Relaxed structures: P-3m1 Zr5Te6(10-11) on P6/mmm SrPd5(10-10)

1 cell of Zr5Te6(10-11) on 6 of SrPd5(10-10), with [1-210] along [2-423]; the film is strained by +1.9% and −4.9% in the plane and +1.1% along its normal. The learned potential PET-MAD placed the film on the substrate, for up to three pairs of terminations. DFT then relaxed up to 6 Å on each side of the interface, with the rest of the substrate held and the rest of the film rigid, and the same atoms of each slab alone.

The interface (90 Pd, 18 Sr, 36 Te and 30 Zr atoms), relaxed in r2SCAN+rVV10:
174
Lattice="4.3904 10.7747 0 -13.1712 0 0 0 0 38.4" pbc="T T F"
Pd -6.586 5.386 6.522
Pd -2.196 5.386 6.522
Pd 2.195 5.386 6.522
Pd -6.586 10.773 6.522
Pd -2.196 10.773 6.522
Pd 2.195 10.773 6.522
Sr -8.779 2.695 6.667
Sr -4.389 2.695 6.667
Sr 0.002 2.695 6.667
Sr -8.779 8.082 6.667
Sr -4.389 8.082 6.667
Sr 0.002 8.082 6.667
Pd -8.78 -0.001 8.074
Pd -4.39 -0.001 8.074
Pd 0.001 -0.001 8.074
Pd -8.78 5.387 8.074
Pd -4.39 5.387 8.074
Pd 0.001 5.387 8.074
Pd -10.975 1.347 8.85
Pd -6.585 1.347 8.85
Pd -2.195 1.347 8.85
Pd -10.974 4.037 8.848
Pd -6.583 4.037 8.848
Pd -2.193 4.037 8.848
Pd -6.585 6.734 8.85
Pd -2.195 6.734 8.85
Pd 2.196 6.734 8.85
Pd -6.583 9.425 8.848
Pd -2.193 9.425 8.848
Pd 2.197 9.425 8.848
Pd -8.78 2.694 9.663
Pd -4.39 2.694 9.663
Pd 0.001 2.694 9.663
Pd -8.78 8.081 9.663
Pd -4.39 8.081 9.663
Pd 0.001 8.081 9.663
Sr -13.169 0.002 11.187
Sr -8.778 0.002 11.187
Sr -4.388 0.002 11.187
Pd -10.977 2.692 11.18
Pd -6.587 2.692 11.18
Pd -2.196 2.692 11.18
Sr -8.778 5.389 11.187
Sr -4.388 5.389 11.187
Sr 0.002 5.389 11.187
Pd -6.587 8.079 11.18
Pd -2.196 8.079 11.18
Pd 2.194 8.079 11.18
Pd -8.781 2.694 12.723
Pd -4.39 2.694 12.723
Pd 0 2.694 12.723
Pd -8.781 8.081 12.723
Pd -4.39 8.081 12.723
Pd 0 8.081 12.723
Pd -10.976 1.347 13.5
Pd -6.586 1.347 13.5
Pd -2.195 1.347 13.5
Pd -10.976 4.04 13.5
Pd -6.586 4.04 13.5
Pd -2.195 4.04 13.5
Pd -6.586 6.734 13.5
Pd -2.195 6.734 13.5
Pd 2.195 6.734 13.5
Pd -6.586 9.428 13.5
Pd -2.195 9.428 13.5
Pd 2.195 9.428 13.5
Pd -4.375 5.407 14.232
Pd 0.009 5.4 14.162
Pd -8.767 0.003 14.261
Pd 0.004 0.019 14.28
Pd -8.813 5.352 14.295
Pd -0.013 10.748 14.27
Sr -4.428 2.689 15.741
Pd -10.927 0.032 15.819
Sr 0.03 2.771 15.84
Pd -6.62 5.392 15.799
Pd -2.044 5.369 15.817
Pd 2.069 5.397 15.846
Sr -8.82 8.087 15.837
Sr -4.379 8.093 15.844
Pd 2.171 10.767 15.83
Sr -8.754 2.62 15.944
Sr 0.029 8.047 15.895
Pd -2.221 10.753 15.879
Pd -4.375 5.34 17.02
Pd -0.043 0.112 17.215
Pd -8.772 5.423 17.178
Pd -4.369 0.225 17.274
Pd -4.37 10.596 17.503
Pd -0.017 5.226 17.712
Pd -6.706 9.321 18.014
Pd -2.38 3.834 18.122
Pd -10.836 3.941 18.155
Pd 2.207 6.613 18.227
Pd -2.29 6.707 18.164
Pd 2.229 9.317 18.193
Pd -6.497 4.018 18.28
Pd -6.485 6.651 18.318
Pd -1.971 9.351 18.256
Pd -10.964 1.234 18.351
Pd -6.649 1.264 18.417
Pd -2.137 1.175 18.686
Pd -4.435 2.486 19.213
Pd 0.069 2.746 19.213
Pd 0.04 7.75 19.197
Pd -8.917 7.852 19.218
Pd -4.263 8.174 19.421
Zr -4.283 5.458 19.513
Zr 0.211 10.334 19.672
Zr -8.523 10.624 19.681
Pd -8.641 4.995 19.753
Te -8.758 0.762 20.012
Te -1.206 5.102 20.173
Zr -10.426 3.005 20.465
Te -6.709 8.306 20.477
Zr -6.994 3.147 20.64
Zr -2.51 2.74 21.095
Te -10.61 5.768 21.42
Te -2.625 8.306 21.536
Te 2.639 9.465 21.479
Te -5.49 0.958 21.826
Te 0.361 2.102 21.83
Zr 0.106 7.157 21.785
Te -4.767 4.597 22.206
Zr -5.134 7.555 22.773
Zr -3.705 10.637 22.889
Te -9 2.762 23.213
Te -7.702 6.233 23.353
Zr -0.38 0.008 23.635
Zr 1.553 4.193 23.625
Zr 2.905 7.497 23.749
Te -6.391 9.96 23.728
Te -1.151 5.265 23.869
Te 0.364 8.866 24.025
Te -2.623 1.796 24.114
Zr -2.292 8.074 24.436
Zr -5.249 0.577 24.579
Te -5.939 3.271 25.475
Te -4.561 6.79 25.593
Te -12.317 2.069 25.683
Zr -8.322 4.769 25.748
Zr -7.277 7.814 25.658
Te -3.28 10.517 25.721
Te 2.117 5.794 25.856
Te 3.439 9.322 25.95
Zr -0.172 4.441 26.914
Zr -1.53 1.238 26.973
Te -1.073 7.348 27.122
Te -4.226 0.008 27.209
Te -6.234 9.987 27.455
Te -9.309 2.677 27.579
Te -2.865 3.831 27.622
Zr -5.5 5.023 27.728
Zr -6.608 1.604 27.808
Zr -3.65 8.504 27.87
Te -7.978 6.45 28.156
Zr -11.851 1.673 28.623
Zr -8.717 9.346 28.605
Zr -10.552 5.003 28.686
Te 1.978 7.989 29.246
Zr -3.951 1.85 29.306
Zr -0.77 9.007 29.404
Zr -2.097 6.113 29.462
Te -1.342 0.719 29.838
Te 0.076 4.136 29.81
Te -4.788 6.896 30.026
Te -3.152 10.549 30.006
Te -6.184 3.374 30.141
Zr -5.889 9.632 30.179
Zr -8.988 2.343 30.319
Zr 1.148 6.277 31.177
Te -9.606 4.881 31.536
Te -11.169 1.092 31.635
Te -1.286 7.535 31.912

The strained slab of P-3m1 Zr5Te6(10-11) alone (36 Te and 30 Zr atoms), relaxed in r2SCAN+rVV10:
66
Lattice="4.3904 10.7747 0 -13.1712 0 0 0 0 25.6" pbc="T T F"
Te -1.196 4.964 6.575
Te -8.799 0.68 6.874
Te -5.962 7.701 6.958
Zr -3.567 6.286 7.338
Zr -6.619 10.278 8.17
Zr -9.778 2.849 8.345
Te 3.761 9.237 8.409
Te 0.658 2.031 8.548
Te -10.82 5.644 8.469
Te -5.507 1.12 8.635
Te -2.535 8.474 8.687
Zr -0.387 6.43 9.018
Zr -1.754 3.6 9.093
Zr 1.5 10.756 9.22
Te -4.477 4.669 9.321
Zr -5.114 7.648 9.821
Zr -8.184 0.155 9.884
Zr -6.911 3.216 9.947
Te -7.652 6.142 10.355
Zr -0.285 0.261 10.74
Zr 1.182 4.123 10.651
Zr 3.012 7.556 10.776
Te 0.399 8.743 10.814
Te -6.346 9.967 10.922
Te -9.404 2.613 11.079
Te -2.644 1.821 11.337
Te -1.391 5.245 11.391
Zr -5.317 0.55 11.482
Zr -2.297 8.184 11.57
Te -5.867 3.233 12.601
Te -4.574 6.818 12.664
Te -12.317 2.081 12.782
Zr -8.321 4.78 12.847
Zr -7.276 7.826 12.757
Te -3.28 10.529 12.82
Te 2.118 5.806 12.955
Te 3.44 9.334 13.049
Zr -0.172 4.453 14.013
Zr -1.529 1.25 14.071
Te -1.072 7.36 14.221
Te -4.225 0.02 14.308
Te -6.234 9.998 14.553
Te -9.308 2.689 14.678
Te -2.864 3.842 14.721
Zr -5.499 5.035 14.826
Zr -6.607 1.616 14.907
Zr -3.65 8.515 14.968
Te -7.977 6.461 15.254
Zr -11.85 1.685 15.722
Zr -8.716 9.357 15.704
Zr -10.551 5.015 15.785
Te 1.978 8 16.345
Zr -3.95 1.862 16.404
Zr -0.769 9.019 16.502
Zr -2.096 6.125 16.56
Te -1.342 0.731 16.937
Te 0.077 4.148 16.908
Te -4.787 6.908 17.125
Te -3.151 10.56 17.104
Te -6.183 3.386 17.24
Zr -5.888 9.644 17.278
Zr -8.987 2.354 17.418
Zr 1.149 6.289 18.276
Te -9.606 4.893 18.634
Te -11.168 1.104 18.733
Te -1.286 7.546 19.011

The interface (90 Pd, 18 Sr, 36 Te and 30 Zr atoms), relaxed in r2SCAN+rVV10:
174
Lattice="4.3904 10.7747 0 -13.1712 0 0 0 0 40.32" pbc="T T F"
Pd -8.78 5.384 7.438
Pd -4.39 5.384 7.438
Pd 0.001 5.384 7.438
Pd -8.78 10.771 7.438
Pd -4.39 10.771 7.438
Pd 0.001 10.771 7.438
Pd -10.974 1.328 8.036
Pd -6.584 1.328 8.036
Pd -2.193 1.328 8.036
Pd -10.973 4.053 8.031
Pd -6.583 4.053 8.031
Pd -2.192 4.053 8.031
Pd -6.584 6.715 8.036
Pd -2.193 6.715 8.036
Pd 2.197 6.715 8.036
Pd -6.583 9.441 8.031
Pd -2.192 9.441 8.031
Pd 2.198 9.441 8.031
Pd -8.779 2.691 8.667
Pd -4.388 2.691 8.667
Pd 0.002 2.691 8.667
Pd -8.779 8.079 8.667
Pd -4.388 8.079 8.667
Pd 0.002 8.079 8.667
Pd -10.976 2.693 10.347
Pd -6.585 2.693 10.347
Pd -2.195 2.693 10.347
Pd -6.585 8.08 10.347
Pd -2.195 8.08 10.347
Pd 2.195 8.08 10.347
Sr -8.786 0 10.357
Sr -4.396 0 10.357
Sr -0.006 0 10.357
Sr -8.786 5.388 10.357
Sr -4.396 5.388 10.357
Sr -0.006 5.388 10.357
Pd -8.78 2.692 11.897
Pd -4.39 2.692 11.897
Pd 0.001 2.692 11.897
Pd -8.78 8.08 11.897
Pd -4.39 8.08 11.897
Pd 0.001 8.08 11.897
Pd -10.976 1.347 12.664
Pd -6.586 1.347 12.664
Pd -2.195 1.347 12.664
Pd -10.976 4.04 12.664
Pd -6.586 4.04 12.664
Pd -2.195 4.04 12.664
Pd -6.586 6.734 12.664
Pd -2.195 6.734 12.664
Pd 2.195 6.734 12.664
Pd -6.586 9.428 12.664
Pd -2.195 9.428 12.664
Pd 2.195 9.428 12.664
Pd -8.781 0 13.442
Pd -4.39 0 13.442
Pd 0 0 13.442
Pd -8.781 5.387 13.442
Pd -4.39 5.387 13.442
Pd 0 5.387 13.442
Sr -4.397 2.673 14.909
Pd -2.197 5.357 14.93
Sr -4.42 8.084 14.916
Pd -10.991 0.003 15.017
Pd -6.594 0.083 14.975
Sr -8.791 2.708 15.046
Sr 0.029 2.669 14.991
Pd -10.914 5.409 15.013
Pd -6.659 5.365 15.021
Sr 0.041 8.094 14.951
Pd 2.22 10.766 15.004
Sr -8.77 8.061 15.06
Pd -4.424 5.33 16.395
Pd 0.026 5.365 16.378
Pd -13.121 0.011 16.521
Pd -4.369 0.03 16.514
Pd -4.446 10.77 16.479
Pd -8.804 5.368 16.682
Pd -2.23 6.768 17.148
Pd -2.153 4.035 17.229
Pd -2.25 9.421 17.163
Pd -2.06 1.37 17.322
Pd -10.991 4.006 17.327
Pd -6.633 1.3 17.404
Pd -6.63 3.977 17.421
Pd -6.615 6.687 17.408
Pd 2.32 9.402 17.355
Pd -10.968 1.329 17.49
Pd 2.144 6.683 17.497
Pd -6.661 9.402 17.494
Pd -4.389 2.678 17.878
Pd -4.458 8.042 17.902
Pd -0.003 8.326 17.965
Pd -8.799 7.901 18.314
Pd -8.791 2.745 18.359
Pd 0.09 2.768 18.358
Sr -0.413 5.815 19.219
Sr -4.513 5.348 19.279
Sr -3.839 0.251 19.435
Sr -4.191 10.537 19.417
Pd -2.426 8.083 19.549
Pd -2.215 2.796 19.62
Sr -8.757 10.556 19.592
Sr -8.21 5.387 19.846
Pd -6.349 2.086 19.931
Pd -11.002 4.677 19.943
Pd 2.094 8.069 19.862
Pd -6.611 8.021 20.003
Te -10.486 2.045 20.407
Zr 0.1 3.124 21.048
Te -0.422 8.553 21.081
Te -2.455 4.595 21.467
Zr -6.005 0.147 22.145
Zr -2.898 7.404 22.081
Te -7.07 2.898 22.344
Te -5.619 6.361 22.279
Te 2.698 8.992 22.393
Te 1.237 5.481 22.465
Zr -7.676 8.335 22.612
Te -4.295 9.915 22.624
Zr -11.099 0.684 22.93
Zr -9.797 3.57 22.903
Te -0.598 1.731 23.327
Zr -3.03 0.301 23.808
Zr -1.146 4.69 23.931
Zr 0.161 7.864 23.908
Te -3.78 3.182 24.308
Te -8.798 5.993 24.256
Zr -8.051 1.268 24.565
Zr -6.255 4.573 24.747
Zr -5.212 7.993 24.682
Te -2.46 7.048 24.869
Te -1.125 10.483 24.915
Te -7.526 9.648 25.176
Te -10.653 2.324 25.284
Zr 2.98 8.376 25.349
Zr 1.725 5.305 25.41
Te -1.971 0.279 26.494
Te -0.609 3.865 26.623
Zr -3.365 4.873 26.67
Te 0.631 7.576 26.733
Te -4.015 9.903 26.695
Zr -4.41 1.828 26.76
Te -7.143 2.853 26.868
Te -5.821 6.381 26.961
Zr -9.432 1.5 27.926
Zr -6.399 9.072 27.984
Te -10.332 4.407 28.134
Te -9.095 7.842 28.221
Te -2.323 7.046 28.466
Te -12.124 0.89 28.634
Te -1.007 10.511 28.591
Zr -1.589 2.082 28.739
Zr 1.694 9.438 28.82
Zr 0.261 5.563 28.881
Te -4.067 3.509 29.167
Zr -4.805 6.405 29.617
Zr -3.549 9.507 29.635
Zr -6.64 2.062 29.698
Te -7.282 5.048 30.258
Zr -8.82 9.684 30.317
Zr -10.029 6.066 30.415
Zr -11.356 3.172 30.473
Te -9.184 1.196 30.821
Te -6.212 8.553 30.85
Te -0.876 3.955 31.038
Te 0.76 7.608 31.017
Te -2.272 0.433 31.153
Zr -1.978 6.691 31.191
Zr -0.686 10.176 31.331
Zr -8.111 3.336 32.189
Te -5.695 1.94 32.547
Te -2.867 8.926 32.646
Te -10.546 4.594 32.924
